Relaxed structures from a DFT study of a single Ir adatom at an A step (with a square microfacet), with Ni in every second site of its edge, of Ir(111)

They can include metastable forms and reference structures, such as a clean host or a free molecule. Learned potentials proposed many of the starting structures, and made any amorphous part.

A clean slab (Ir78Ni2, net moment 2.2 μB), relaxed in r2SCAN+rVV10 with the first 40 atoms held:
80
Lattice="10.8442 0 0 0 11.1779 0 0 0 24.3" pbc="T T F"
Ir 0 1.315 2
Ir 2.711 1.315 2
Ir 5.422 1.315 2
Ir 8.133 1.315 2
Ir 1.356 10.192 2.465
Ir 4.067 10.192 2.465
Ir 6.778 10.192 2.465
Ir 9.489 10.192 2.465
Ir 0 7.89 2.93
Ir 2.711 7.89 2.93
Ir 5.422 7.89 2.93
Ir 8.133 7.89 2.93
Ir 1.356 5.589 3.395
Ir 4.067 5.589 3.395
Ir 6.778 5.589 3.395
Ir 9.489 5.589 3.395
Ir 0 3.288 3.86
Ir 2.711 3.288 3.86
Ir 5.422 3.288 3.86
Ir 8.133 3.288 3.86
Ir 1.356 0.986 4.325
Ir 4.067 0.986 4.325
Ir 6.778 0.986 4.325
Ir 9.489 0.986 4.325
Ir 0 9.863 4.79
Ir 2.711 9.863 4.79
Ir 5.422 9.863 4.79
Ir 8.133 9.863 4.79
Ir 1.356 7.562 5.255
Ir 4.067 7.562 5.255
Ir 6.778 7.562 5.255
Ir 9.489 7.562 5.255
Ir 0 5.26 5.719
Ir 2.711 5.26 5.719
Ir 5.422 5.26 5.719
Ir 8.133 5.26 5.719
Ir 1.356 2.959 6.184
Ir 4.067 2.959 6.184
Ir 6.778 2.959 6.184
Ir 9.489 2.959 6.184
Ir 0 0.667 6.638
Ir 2.712 0.667 6.638
Ir 5.422 0.667 6.638
Ir 8.134 0.667 6.638
Ir 4.067 9.55 7.075
Ir 9.489 9.55 7.075
Ir 1.356 9.551 7.07
Ir 6.778 9.551 7.07
Ir 2.713 7.265 7.555
Ir 5.42 7.265 7.555
Ir 8.135 7.265 7.555
Ir 10.842 7.265 7.555
Ir 1.356 4.957 7.985
Ir 4.067 4.956 7.992
Ir 6.778 4.957 7.985
Ir 9.489 4.956 7.992
Ir 2.717 2.613 8.474
Ir 5.416 2.613 8.474
Ir 8.139 2.613 8.474
Ir 10.838 2.613 8.474
Ir 1.356 0.321 9.029
Ir 4.067 0.326 8.992
Ir 6.778 0.321 9.029
Ir 9.489 0.326 8.992
Ir 0.007 9.226 9.361
Ir 2.704 9.226 9.361
Ir 5.429 9.226 9.361
Ir 8.126 9.226 9.361
Ir 1.356 6.911 9.825
Ir 4.067 6.906 9.833
Ir 6.778 6.911 9.825
Ir 9.489 6.906 9.833
Ir 0 4.64 10.266
Ir 2.711 4.64 10.266
Ir 5.422 4.64 10.266
Ir 8.133 4.64 10.266
Ni 4.067 2.473 10.593
Ni 9.489 2.473 10.593
Ir 1.356 2.446 10.66
Ir 6.778 2.446 10.66

A clean slab (Ir78Ni2), relaxed in PBEsol with the first 40 atoms held:
80
Lattice="10.834 0 0 0 11.1674 0 0 0 24.2772" pbc="T T F"
Ir 0 1.314 1.998
Ir 2.708 1.314 1.998
Ir 5.417 1.314 1.998
Ir 8.125 1.314 1.998
Ir 1.354 10.182 2.463
Ir 4.063 10.182 2.463
Ir 6.771 10.182 2.463
Ir 9.48 10.182 2.463
Ir 0 7.883 2.927
Ir 2.708 7.883 2.927
Ir 5.417 7.883 2.927
Ir 8.125 7.883 2.927
Ir 1.354 5.584 3.392
Ir 4.063 5.584 3.392
Ir 6.771 5.584 3.392
Ir 9.48 5.584 3.392
Ir 0 3.284 3.856
Ir 2.708 3.284 3.856
Ir 5.417 3.284 3.856
Ir 8.125 3.284 3.856
Ir 1.354 0.985 4.321
Ir 4.063 0.985 4.321
Ir 6.771 0.985 4.321
Ir 9.48 0.985 4.321
Ir 0 9.854 4.785
Ir 2.708 9.854 4.785
Ir 5.417 9.854 4.785
Ir 8.125 9.854 4.785
Ir 1.354 7.554 5.25
Ir 4.063 7.554 5.25
Ir 6.771 7.554 5.25
Ir 9.48 7.554 5.25
Ir 0 5.255 5.714
Ir 2.708 5.255 5.714
Ir 5.417 5.255 5.714
Ir 8.125 5.255 5.714
Ir 1.354 2.956 6.179
Ir 4.063 2.956 6.179
Ir 6.771 2.956 6.179
Ir 9.48 2.956 6.179
Ir 0 0.666 6.631
Ir 2.708 0.666 6.631
Ir 5.417 0.666 6.631
Ir 8.125 0.666 6.631
Ir 1.354 9.542 7.067
Ir 4.063 9.541 7.073
Ir 6.771 9.542 7.067
Ir 9.48 9.541 7.073
Ir 2.71 7.256 7.546
Ir 5.415 7.256 7.546
Ir 8.127 7.256 7.546
Ir 10.832 7.256 7.546
Ir 1.354 4.951 7.979
Ir 4.063 4.95 7.984
Ir 6.771 4.951 7.979
Ir 9.48 4.95 7.984
Ir 2.714 2.613 8.461
Ir 5.412 2.613 8.461
Ir 8.131 2.613 8.461
Ir 10.829 2.613 8.461
Ir 1.354 0.324 9.017
Ir 4.063 0.328 8.978
Ir 6.771 0.324 9.017
Ir 9.48 0.328 8.978
Ir 0.006 9.216 9.352
Ir 2.702 9.216 9.352
Ir 5.423 9.216 9.352
Ir 8.119 9.216 9.352
Ir 1.354 6.905 9.814
Ir 4.063 6.902 9.821
Ir 6.771 6.905 9.814
Ir 9.48 6.902 9.821
Ir 2.71 4.635 10.252
Ir 5.415 4.635 10.252
Ir 8.127 4.635 10.252
Ir 10.832 4.635 10.252
Ir 1.354 2.446 10.646
Ir 6.771 2.446 10.646
Ni 4.063 2.474 10.576
Ni 9.48 2.474 10.576

A clean slab (Ir78Ni2), relaxed in RPBE with the first 40 atoms held:
80
Lattice="10.9924 0 0 0 11.3307 0 0 0 24.6322" pbc="T T F"
Ir 0 1.333 2.027
Ir 2.748 1.333 2.027
Ir 5.496 1.333 2.027
Ir 8.244 1.333 2.027
Ir 1.374 10.331 2.499
Ir 4.122 10.331 2.499
Ir 6.87 10.331 2.499
Ir 9.618 10.331 2.499
Ir 0 7.998 2.97
Ir 2.748 7.998 2.97
Ir 5.496 7.998 2.97
Ir 8.244 7.998 2.97
Ir 1.374 5.665 3.441
Ir 4.122 5.665 3.441
Ir 6.87 5.665 3.441
Ir 9.618 5.665 3.441
Ir 0 3.333 3.913
Ir 2.748 3.333 3.913
Ir 5.496 3.333 3.913
Ir 8.244 3.333 3.913
Ir 1.374 1 4.384
Ir 4.122 1 4.384
Ir 6.87 1 4.384
Ir 9.618 1 4.384
Ir 0 9.998 4.855
Ir 2.748 9.998 4.855
Ir 5.496 9.998 4.855
Ir 8.244 9.998 4.855
Ir 1.374 7.665 5.326
Ir 4.122 7.665 5.326
Ir 6.87 7.665 5.326
Ir 9.618 7.665 5.326
Ir 0 5.332 5.798
Ir 2.748 5.332 5.798
Ir 5.496 5.332 5.798
Ir 8.244 5.332 5.798
Ir 1.374 2.999 6.269
Ir 4.122 2.999 6.269
Ir 6.87 2.999 6.269
Ir 9.618 2.999 6.269
Ir 0 0.677 6.723
Ir 2.748 0.677 6.723
Ir 5.496 0.677 6.723
Ir 8.245 0.677 6.723
Ir 1.374 9.682 7.163
Ir 4.122 9.681 7.169
Ir 6.87 9.682 7.163
Ir 9.618 9.681 7.169
Ir 2.75 7.363 7.653
Ir 5.494 7.363 7.653
Ir 8.246 7.363 7.653
Ir 10.991 7.363 7.653
Ir 1.374 5.024 8.09
Ir 4.122 5.023 8.097
Ir 6.87 5.024 8.09
Ir 9.618 5.023 8.097
Ir 2.754 2.647 8.586
Ir 5.491 2.647 8.586
Ir 8.25 2.647 8.586
Ir 10.987 2.647 8.586
Ir 4.122 0.327 9.104
Ir 9.618 0.327 9.104
Ir 1.374 0.327 9.151
Ir 6.87 0.327 9.151
Ir 0.007 9.353 9.485
Ir 2.741 9.353 9.485
Ir 5.504 9.353 9.485
Ir 8.237 9.353 9.485
Ir 1.374 7.007 9.954
Ir 4.122 7.003 9.963
Ir 6.87 7.007 9.954
Ir 9.618 7.003 9.963
Ir 0 4.711 10.4
Ir 2.748 4.711 10.4
Ir 5.496 4.711 10.4
Ir 8.244 4.711 10.4
Ni 4.122 2.509 10.747
Ni 9.618 2.509 10.747
Ir 1.374 2.49 10.806
Ir 6.87 2.49 10.806
